Relaxed surfaces of PtO (P42/mmc)

Miller indices refer to the conventional cell with roughly a = 3.2 Å, c = 5.4 Å. A slab's termination, or an adsorbate's site, needn't be the most stable one. Unless it was free, the lattice is the bulk crystal's, which may come from another functional.

A (110) slab with C added as an adsorbate (1 C, 16 O and 16 Pt atoms), relaxed in RPBE with the first 18 atoms held:
33
Lattice="5.3711 0 0 0 8.9955 0 0 0 23.2155" pbc="T T F"
O 4.028 0 6.263
O 1.343 4.498 6.263
Pt 2.507 0.7 7.22
Pt 5.193 3.798 7.22
Pt 2.864 5.198 7.22
Pt 0.178 8.295 7.22
O 1.379 2.164 8.161
O 4.064 2.333 8.161
O 3.993 6.662 8.161
O 1.307 6.831 8.161
Pt 0.001 1.205 9.278
Pt 2.687 3.293 9.278
Pt 5.37 5.702 9.278
Pt 2.684 7.791 9.278
O 1.343 0 10.357
O 4.028 0 10.359
O 1.343 4.498 10.359
O 4.028 4.498 10.357
Pt 2.702 1.189 11.432
Pt 2.668 5.669 11.44
Pt 5.362 7.825 11.44
Pt 0.033 3.32 11.453
O 1.434 2.318 12.526
O 4.066 2.188 12.591
O 1.288 6.726 12.564
O 3.997 6.791 12.559
Pt 2.781 8.228 13.503
Pt 5.12 0.649 13.597
Pt 2.734 3.53 13.707
Pt 5.327 5.49 13.742
C 1.348 4.507 14.209
O 1.346 0.099 14.484
O 4.034 4.493 14.824

A (110) slab with C added as an adsorbate (1 C, 16 O and 16 Pt atoms), relaxed in RPBE with the first 18 atoms held:
33
Lattice="5.3711 0 0 0 8.9955 0 0 0 23.2155" pbc="T T F"
O 4.028 0 6.263
O 1.343 4.498 6.263
Pt 2.507 0.7 7.22
Pt 5.193 3.798 7.22
Pt 2.864 5.198 7.22
Pt 0.178 8.295 7.22
O 1.379 2.164 8.161
O 4.064 2.333 8.161
O 3.993 6.662 8.161
O 1.307 6.831 8.161
Pt 0.001 1.205 9.278
Pt 2.687 3.293 9.278
Pt 5.37 5.702 9.278
Pt 2.684 7.791 9.278
O 1.343 0 10.357
O 4.028 0 10.359
O 1.343 4.498 10.359
O 4.028 4.498 10.357
Pt 2.68 1.213 11.432
Pt 0.026 3.297 11.432
Pt 2.715 5.703 11.428
Pt 0.017 7.823 11.446
O 4.088 2.181 12.506
O 1.388 2.355 12.556
O 1.393 6.795 12.554
O 4.066 6.757 12.555
Pt 2.732 8.316 13.372
Pt 2.498 3.847 13.46
Pt 0.172 5.291 13.48
Pt 4.754 0.849 13.952
O 4.011 4.57 14.412
C 5.143 8.823 15.413
O 5.367 8.212 16.371

A (110) slab with O added as an adsorbate (17 O and 16 Pt atoms), relaxed in RPBE with the first 18 atoms held:
33
Lattice="5.3711 0 0 0 8.9955 0 0 0 23.2155" pbc="T T F"
O 4.028 0 6.263
O 1.343 4.498 6.263
Pt 2.507 0.7 7.22
Pt 5.193 3.798 7.22
Pt 2.864 5.198 7.22
Pt 0.178 8.295 7.22
O 1.379 2.164 8.161
O 4.064 2.333 8.161
O 3.993 6.662 8.161
O 1.307 6.831 8.161
Pt 0.001 1.205 9.278
Pt 2.687 3.293 9.278
Pt 5.37 5.702 9.278
Pt 2.684 7.791 9.278
O 1.343 0 10.357
O 4.028 0 10.359
O 1.343 4.498 10.359
O 4.028 4.498 10.357
Pt 2.68 1.181 11.435
Pt 0.007 7.815 11.436
Pt 0.006 3.325 11.452
Pt 2.681 5.67 11.45
O 1.369 2.283 12.543
O 1.32 6.716 12.546
O 4.021 2.219 12.57
O 4.036 6.773 12.566
Pt 5.191 0.722 13.52
Pt 2.849 8.257 13.511
Pt 2.681 3.547 13.599
Pt 0.003 5.448 13.598
O 1.342 0.007 14.458
O 1.338 4.49 14.574
O 4.031 4.491 14.577

A (110) slab with O added as an adsorbate (17 O and 16 Pt atoms), relaxed in RPBE with the first 18 atoms held:
33
Lattice="5.3711 0 0 0 8.9955 0 0 0 23.2155" pbc="T T F"
O 4.028 0 6.263
O 1.343 4.498 6.263
Pt 2.507 0.7 7.22
Pt 5.193 3.798 7.22
Pt 2.864 5.198 7.22
Pt 0.178 8.295 7.22
O 1.379 2.164 8.161
O 4.064 2.333 8.161
O 3.993 6.662 8.161
O 1.307 6.831 8.161
Pt 0.001 1.205 9.278
Pt 2.687 3.293 9.278
Pt 5.37 5.702 9.278
Pt 2.684 7.791 9.278
O 1.343 0 10.357
O 4.028 0 10.359
O 1.343 4.498 10.359
O 4.028 4.498 10.357
Pt 5.369 3.316 11.434
Pt 2.693 5.678 11.433
Pt 5.369 7.827 11.446
Pt 2.697 1.174 11.455
O 4.072 2.204 12.53
O 1.341 2.294 12.577
O 1.351 6.731 12.556
O 4.009 6.778 12.553
Pt 2.472 3.821 13.543
Pt 0.135 5.265 13.492
Pt 5.37 0.966 13.641
Pt 2.69 8.043 13.581
O 4.045 4.43 14.45
O 3.958 0.134 14.56
O 1.448 0.184 14.553

A (110) slab (16 O and 16 Pt atoms), relaxed in RPBE with the first 18 atoms held:
32
Lattice="5.3711 0 0 0 8.9955 0 0 0 23.2155" pbc="T T F"
O 4.028 0 6.263
O 1.343 4.498 6.263
Pt 2.507 0.7 7.22
Pt 5.193 3.798 7.22
Pt 2.864 5.198 7.22
Pt 0.178 8.295 7.22
O 1.379 2.164 8.161
O 4.064 2.333 8.161
O 3.993 6.662 8.161
O 1.307 6.831 8.161
Pt 0.001 1.205 9.278
Pt 2.687 3.293 9.278
Pt 5.37 5.702 9.278
Pt 2.684 7.791 9.278
O 1.343 0 10.357
O 4.028 0 10.359
O 1.343 4.498 10.359
O 4.028 4.498 10.357
Pt 2.709 1.22 11.447
Pt 0.024 3.277 11.447
Pt 2.683 5.695 11.422
Pt 5.368 7.8 11.423
O 1.306 6.678 12.533
O 3.991 6.817 12.532
O 4.12 2.107 12.559
O 1.435 2.389 12.558
Pt 5.145 0.61 13.54
Pt 2.463 3.885 13.533
Pt 0.13 5.239 13.466
Pt 2.814 8.254 13.466
O 1.384 0.143 14.434
O 4.072 4.353 14.431

A (210) slab with C added as an adsorbate (1 C, 24 O and 24 Pt atoms), relaxed in RPBE with the first 29 atoms held:
49
Lattice="7.1115 0 0 0 10.7421 0 0 0 22.7539" pbc="T T F"
O 3.017 6.675 6.037
Pt 5.037 6.818 6.209
O 2.78 1.445 6.257
Pt 1.824 5.223 6.912
Pt 1.716 10.734 6.973
O 7.04 6.749 7.249
Pt 3.219 8.356 7.226
O 0.109 9.493 7.336
O 0.074 1.315 7.426
Pt 3.214 2.938 7.355
O 0.186 4.113 7.417
Pt 5.855 0.008 8.154
Pt 5.889 5.382 8.214
Pt 0.695 8.086 8.604
Pt 0.71 2.695 8.738
O 4.275 9.441 8.709
O 4.361 1.29 8.788
O 4.334 4.044 8.783
O 4.355 6.614 8.888
Pt 2.905 0.019 9.473
Pt 2.912 5.365 9.523
Pt 5.006 2.672 10.133
O 1.426 6.699 10.074
Pt 4.951 8.07 10.121
O 1.424 9.411 10.087
O 1.42 1.331 10.167
O 1.418 4.043 10.18
Pt 7.044 5.377 10.731
Pt 7.052 10.724 10.781
O 5.668 1.304 11.544
O 5.643 4.087 11.451
O 5.64 6.737 11.465
Pt 2.114 8.048 11.532
O 5.596 9.452 11.474
Pt 2.174 2.677 11.583
Pt 4.158 5.377 12.094
Pt 4.073 10.736 12.098
O 2.708 9.449 12.831
O 2.732 1.268 12.873
O 2.915 4.01 12.88
O 2.747 6.649 12.859
Pt 6.743 2.364 13.012
Pt 6.467 8.044 13.002
Pt 1.078 0.108 13.276
Pt 1.359 5.287 13.507
C 7.018 6.467 13.852
O 6.97 9.574 14.104
O 0.145 3.748 14.315
Pt 5.664 5.213 14.351

A (210) slab with C added as an adsorbate (1 C, 24 O and 24 Pt atoms), relaxed in RPBE with the first 29 atoms held:
49
Lattice="7.1115 0 0 0 10.7421 0 0 0 22.7539" pbc="T T F"
O 3.017 6.675 6.037
Pt 5.037 6.818 6.209
O 2.78 1.445 6.257
Pt 1.824 5.223 6.912
Pt 1.716 10.734 6.973
O 7.04 6.749 7.249
Pt 3.219 8.356 7.226
O 0.109 9.493 7.336
O 0.074 1.315 7.426
Pt 3.214 2.938 7.355
O 0.186 4.113 7.417
Pt 5.855 0.008 8.154
Pt 5.889 5.382 8.214
Pt 0.695 8.086 8.604
Pt 0.71 2.695 8.738
O 4.275 9.441 8.709
O 4.361 1.29 8.788
O 4.334 4.044 8.783
O 4.355 6.614 8.888
Pt 2.905 0.019 9.473
Pt 2.912 5.365 9.523
Pt 5.006 2.672 10.133
O 1.426 6.699 10.074
Pt 4.951 8.07 10.121
O 1.424 9.411 10.087
O 1.42 1.331 10.167
O 1.418 4.043 10.18
Pt 7.044 5.377 10.731
Pt 7.052 10.724 10.781
O 5.64 4.092 11.408
O 5.633 1.276 11.458
O 5.647 6.698 11.486
Pt 2.18 8.072 11.48
O 5.603 9.444 11.473
Pt 2.091 2.672 11.642
Pt 4.099 0.006 12.052
Pt 4.12 5.341 12.06
O 2.802 6.707 12.794
O 2.805 9.442 12.802
O 2.729 1.261 12.896
Pt 6.786 7.854 12.909
O 2.791 4.043 12.975
Pt 6.724 2.172 13.296
Pt 1.154 10.73 13.359
Pt 1.202 5.768 13.468
Pt 4.63 3.5 14.087
O 0.165 9.268 14.087
C 6.498 3.683 14.494
O 0.032 4.665 14.877

A (210) slab with O added as an adsorbate (25 O and 24 Pt atoms), relaxed in RPBE with the first 29 atoms held:
49
Lattice="7.1115 0 0 0 10.7421 0 0 0 22.7539" pbc="T T F"
O 3.017 6.675 6.037
Pt 5.037 6.818 6.209
O 2.78 1.445 6.257
Pt 1.824 5.223 6.912
Pt 1.716 10.734 6.973
O 7.04 6.749 7.249
Pt 3.219 8.356 7.226
O 0.109 9.493 7.336
O 0.074 1.315 7.426
Pt 3.214 2.938 7.355
O 0.186 4.113 7.417
Pt 5.855 0.008 8.154
Pt 5.889 5.382 8.214
Pt 0.695 8.086 8.604
Pt 0.71 2.695 8.738
O 4.275 9.441 8.709
O 4.361 1.29 8.788
O 4.334 4.044 8.783
O 4.355 6.614 8.888
Pt 2.905 0.019 9.473
Pt 2.912 5.365 9.523
Pt 5.006 2.672 10.133
O 1.426 6.699 10.074
Pt 4.951 8.07 10.121
O 1.424 9.411 10.087
O 1.42 1.331 10.167
O 1.418 4.043 10.18
Pt 7.044 5.377 10.731
Pt 7.052 10.724 10.781
O 5.612 4.12 11.381
O 5.668 1.295 11.542
O 5.616 6.713 11.48
Pt 2.115 8.049 11.535
O 5.603 9.432 11.498
Pt 2.14 2.674 11.625
Pt 4.1 5.367 12.062
Pt 4.081 10.733 12.116
O 2.712 9.452 12.847
O 2.755 1.279 12.903
O 2.701 6.64 12.864
Pt 6.451 8.094 12.948
Pt 6.721 2.35 13.024
O 2.827 4.054 12.967
Pt 1.106 0.123 13.285
Pt 1.22 5.343 13.464
O 6.934 6.589 14.008
O 6.891 9.647 13.957
Pt 5.07 3.983 14.147
O 7.095 3.868 14.298

A (210) slab with O added as an adsorbate (25 O and 24 Pt atoms), relaxed in RPBE with the first 29 atoms held:
49
Lattice="7.1115 0 0 0 10.7421 0 0 0 22.7539" pbc="T T F"
O 3.017 6.675 6.037
Pt 5.037 6.818 6.209
O 2.78 1.445 6.257
Pt 1.824 5.223 6.912
Pt 1.716 10.734 6.973
O 7.04 6.749 7.249
Pt 3.219 8.356 7.226
O 0.109 9.493 7.336
O 0.074 1.315 7.426
Pt 3.214 2.938 7.355
O 0.186 4.113 7.417
Pt 5.855 0.008 8.154
Pt 5.889 5.382 8.214
Pt 0.695 8.086 8.604
Pt 0.71 2.695 8.738
O 4.275 9.441 8.709
O 4.361 1.29 8.788
O 4.334 4.044 8.783
O 4.355 6.614 8.888
Pt 2.905 0.019 9.473
Pt 2.912 5.365 9.523
Pt 5.006 2.672 10.133
O 1.426 6.699 10.074
Pt 4.951 8.07 10.121
O 1.424 9.411 10.087
O 1.42 1.331 10.167
O 1.418 4.043 10.18
Pt 7.044 5.377 10.731
Pt 7.052 10.724 10.781
O 5.621 6.71 11.431
O 5.656 1.315 11.538
O 5.64 4.055 11.508
Pt 2.114 8.057 11.51
O 5.621 9.443 11.51
Pt 2.127 2.682 11.605
Pt 4.123 5.394 12.105
Pt 4.092 10.739 12.119
O 2.7 6.655 12.819
O 2.755 9.434 12.835
O 2.717 1.249 12.885
Pt 6.446 2.683 12.931
O 2.8 4.084 12.9
Pt 6.543 7.906 12.883
Pt 1.204 5.347 13.359
Pt 1.181 10.665 13.483
O 0.158 1.391 14.138
O 0.298 9.099 14.124
O 7.006 4.128 14.207
Pt 5.858 5.805 14.24

A (210) slab with O added as an adsorbate (25 O and 24 Pt atoms), relaxed in RPBE with the first 29 atoms held:
49
Lattice="7.1115 0 0 0 10.7421 0 0 0 22.7539" pbc="T T F"
O 3.017 6.675 6.037
Pt 5.037 6.818 6.209
O 2.78 1.445 6.257
Pt 1.824 5.223 6.912
Pt 1.716 10.734 6.973
O 7.04 6.749 7.249
Pt 3.219 8.356 7.226
O 0.109 9.493 7.336
O 0.074 1.315 7.426
Pt 3.214 2.938 7.355
O 0.186 4.113 7.417
Pt 5.855 0.008 8.154
Pt 5.889 5.382 8.214
Pt 0.695 8.086 8.604
Pt 0.71 2.695 8.738
O 4.275 9.441 8.709
O 4.361 1.29 8.788
O 4.334 4.044 8.783
O 4.355 6.614 8.888
Pt 2.905 0.019 9.473
Pt 2.912 5.365 9.523
Pt 5.006 2.672 10.133
O 1.426 6.699 10.074
Pt 4.951 8.07 10.121
O 1.424 9.411 10.087
O 1.42 1.331 10.167
O 1.418 4.043 10.18
Pt 7.044 5.377 10.731
Pt 7.052 10.724 10.781
O 5.626 4.092 11.423
O 5.637 6.719 11.473
Pt 2.109 8.06 11.529
O 5.615 9.433 11.513
O 5.661 1.309 11.564
Pt 2.147 2.682 11.587
Pt 4.072 0.001 12.124
Pt 4.137 5.381 12.063
O 2.737 6.666 12.84
O 2.694 9.462 12.836
O 2.728 1.283 12.885
O 2.837 4.06 12.876
Pt 6.434 8.071 12.924
Pt 6.71 2.387 13.032
Pt 1.064 0.12 13.292
Pt 1.343 5.305 13.424
O 6.98 9.551 14.057
Pt 5.618 5.019 14.244
O 6.989 6.563 14.157
O 0.166 3.836 14.271

A (210) slab (24 O and 24 Pt atoms), relaxed in RPBE with the first 29 atoms held:
48
Lattice="7.1115 0 0 0 10.7421 0 0 0 22.7539" pbc="T T F"
O 3.017 6.675 6.037
Pt 5.037 6.818 6.209
O 2.78 1.445 6.257
Pt 1.824 5.223 6.912
Pt 1.716 10.734 6.973
O 7.04 6.749 7.249
Pt 3.219 8.356 7.226
O 0.109 9.493 7.336
O 0.074 1.315 7.426
Pt 3.214 2.938 7.355
O 0.186 4.113 7.417
Pt 5.855 0.008 8.154
Pt 5.889 5.382 8.214
Pt 0.695 8.086 8.604
Pt 0.71 2.695 8.738
O 4.275 9.441 8.709
O 4.361 1.29 8.788
O 4.334 4.044 8.783
O 4.355 6.614 8.888
Pt 2.905 0.019 9.473
Pt 2.912 5.365 9.523
Pt 5.006 2.672 10.133
O 1.426 6.699 10.074
Pt 4.951 8.07 10.121
O 1.424 9.411 10.087
O 1.42 1.331 10.167
O 1.418 4.043 10.18
Pt 7.044 5.377 10.731
Pt 7.052 10.724 10.781
O 5.602 9.465 11.446
O 5.641 1.29 11.538
O 5.642 4.09 11.451
O 5.624 6.738 11.454
Pt 2.091 8.02 11.542
Pt 2.191 2.665 11.59
Pt 4.159 5.381 12.105
Pt 4.065 10.713 12.091
O 2.62 6.554 12.825
O 2.717 9.404 12.843
O 2.721 1.224 12.875
O 2.938 4.002 12.899
Pt 6.811 2.242 13.011
Pt 6.373 8.054 12.954
Pt 1.088 0.006 13.286
Pt 1.223 5.067 13.371
O 6.946 9.493 14.07
O 0.212 3.612 14.219
Pt 6.088 5.924 14.221

A (001) slab with O beyond the crystal's formula (6 O and 5 Pt atoms), relaxed in r2SCAN:
11
Lattice="3.1253 0 0 0 3.1253 0 0 0 27.4164" pbc="T T F"
O 0 0 7.237
Pt 0 1.563 8.394
O 0 0 9.763
Pt 1.563 0 11.066
O 0 0 12.392
Pt 0 1.563 13.708
O 0 0 15.024
Pt 1.563 0 16.351
O 0 0 17.653
Pt 0 1.563 19.023
O 0 0 20.18

A (001) slab with O2 beyond the crystal's formula (10 O and 8 Pt atoms), relaxed in r2SCAN:
18
Lattice="3.1253 0 0 0 6.2506 0 0 0 27.4164" pbc="T T F"
O 0 0 7.286
Pt 1.563 0 8.413
O 0 0 9.753
O 0 3.125 9.86
Pt 0 1.596 11.052
Pt 0 4.655 11.052
O 0 0 12.381
O 0 3.125 12.403
Pt 1.563 0 13.708
Pt 1.563 3.125 13.708
O 0 0 15.036
O 0 3.125 15.014
Pt 0 1.596 16.365
Pt 0 4.655 16.365
O 0 3.125 17.557
O 0 0 17.663
Pt 1.563 0 19.004
O 0 0 20.131

A (001) slab (8 O and 8 Pt atoms), relaxed in r2SCAN:
16
Lattice="3.1253 0 0 0 6.2506 0 0 0 24.7771" pbc="T T F"
Pt 0 1.563 8.252
O 0 3.484 8.44
O 0 5.892 8.44
Pt 1.563 3.382 9.724
Pt 1.563 5.994 9.724
O 0 3.182 11.075
O 0 6.194 11.075
Pt 0 1.563 12.334
Pt 0 4.688 12.443
O 0 0.057 13.702
O 0 3.069 13.702
Pt 1.563 0.257 15.053
Pt 1.563 2.868 15.053
O 0 0.359 16.337
O 0 2.767 16.337
Pt 0 4.688 16.525
